Relaxed structures: InP/AlAs0.5P0.0625Sb0.4375 on InP(001)

Each layer is strained to the substrate's lattice, and an alloy is one quasirandom cell.

Bulk AlAs0.5P0.0625Sb0.4375, strained in its (001) plane (16 Al, 8 As, 1 P and 7 Sb atoms), relaxed in r2SCAN+rVV10:
32
Lattice="8.3226 0 0 0 8.3226 0 0 0 11.6913" pbc="T T T"
Al 8.217 4.198 0.625
Al 8.305 8.297 0.726
Al 4.296 4.165 0.849
Al 4.159 8.32 0.953
As 2.012 0.016 2.2
As 6.297 0.008 2.207
As 6.324 4.15 2.219
Sb 2.032 4.154 2.205
Al 6.351 6.248 3.546
Al 6.279 2.067 3.615
Al 1.96 6.362 3.648
Al 2.056 1.967 3.714
As 4.2 2.031 5.047
As 8.293 2.043 5.053
Sb 4.189 6.27 5.061
As 8.281 6.281 5.06
Al 8.314 4.159 6.352
Al 8.221 0.006 6.468
Al 4.163 4.051 6.492
Al 4.287 0.088 6.606
Sb 2.036 0.007 8.019
As 6.314 0.007 8.019
Sb 2.018 4.157 8.021
Sb 6.297 4.157 8.025
Al 6.367 1.966 9.496
Al 6.389 6.359 9.517
Al 1.946 2.078 9.616
Al 1.916 6.248 9.631
Sb 4.195 2.046 11.008
As 8.275 2.051 11.036
Sb 4.189 6.279 11.004
P 8.275 6.28 11.024

A superlattice of the two layers (24 Al, 14 As, 24 In, 25 P and 9 Sb atoms), relaxed in r2SCAN:
96
Lattice="8.3226 0 0 0 8.3226 0 0 0 35.1944" pbc="T T T"
In 0.001 4.148 0.636
In 8.3 0.012 0.674
In 4.186 0.085 0.712
In 4.158 4.068 0.674
P 2.072 0.021 2.147
P 2.07 4.137 2.142
P 6.251 4.138 2.141
P 6.253 0.022 2.19
In 2.086 6.24 3.609
In 6.237 6.229 3.623
In 2.062 2.08 3.655
In 6.26 2.093 3.669
P 4.158 2.084 5.119
P 0.004 6.238 5.1
P 4.159 6.238 5.107
P 0.004 2.084 5.153
In 0.002 4.174 6.609
In 4.16 4.164 6.6
In 0 8.309 6.603
In 4.162 8.319 6.595
P 2.083 4.165 8.083
P 6.241 4.165 8.085
P 2.083 8.318 8.082
P 6.24 8.318 8.083
In 2.081 2.082 9.559
In 6.243 2.08 9.565
In 2.083 6.24 9.565
In 6.241 6.242 9.57
P 0.004 2.084 11.047
P 4.159 2.084 11.045
P 0.004 6.238 11.048
P 4.158 6.238 11.046
In 0.002 4.162 12.537
In 4.161 4.163 12.533
In 0.015 8.322 12.523
In 4.15 8.321 12.518
P 2.084 4.165 14.024
P 6.24 4.165 14.017
P 2.085 8.319 14.023
P 6.241 8.318 13.973
In 2.091 2.082 15.501
In 6.233 2.057 15.461
In 2.083 6.241 15.517
In 6.242 6.266 15.478
P 4.181 2.067 16.996
P 8.305 2.066 16.959
P 4.182 6.257 17.005
P 8.306 6.257 17.006
Al 8.242 4.139 18.192
Al 4.254 4.16 18.215
Al 4.172 0.003 18.273
Al 8.313 0.025 18.251
As 2.071 0.029 19.634
As 6.252 0.021 19.638
Sb 2.077 4.143 19.701
As 6.257 4.136 19.652
Al 6.319 6.248 20.972
Al 6.238 2.067 21.066
Al 1.985 6.377 21.093
Al 2.091 1.954 21.184
As 4.202 2.026 22.547
As 8.287 2.04 22.479
Sb 4.192 6.274 22.537
As 8.275 6.286 22.475
Al 8.312 4.161 23.788
Al 8.221 0.005 23.909
Al 4.162 4.054 23.969
Al 4.291 0.083 24.089
Sb 2.028 0.005 25.483
As 6.326 0.006 25.483
Sb 2.007 4.159 25.483
Sb 6.306 4.16 25.485
Al 6.368 1.967 26.961
Al 6.392 6.361 26.984
Al 1.941 2.078 27.084
Al 1.911 6.249 27.102
Sb 4.195 2.043 28.482
As 8.27 2.048 28.507
Sb 4.191 6.283 28.476
P 8.271 6.284 28.494
Al 8.209 4.2 29.784
Al 8.304 8.296 29.898
Al 4.308 4.168 30.015
Al 4.161 8.319 30.132
Sb 2.027 4.157 31.342
As 2.005 0.014 31.382
As 6.305 0.007 31.396
As 6.333 4.153 31.4
Al 6.369 6.248 32.749
Al 6.285 2.07 32.811
Al 1.941 6.341 32.816
Al 2.047 1.993 32.874
As 4.18 2.058 34.167
As 8.31 2.061 34.237
Sb 4.172 6.256 34.196
As 8.299 6.26 34.262
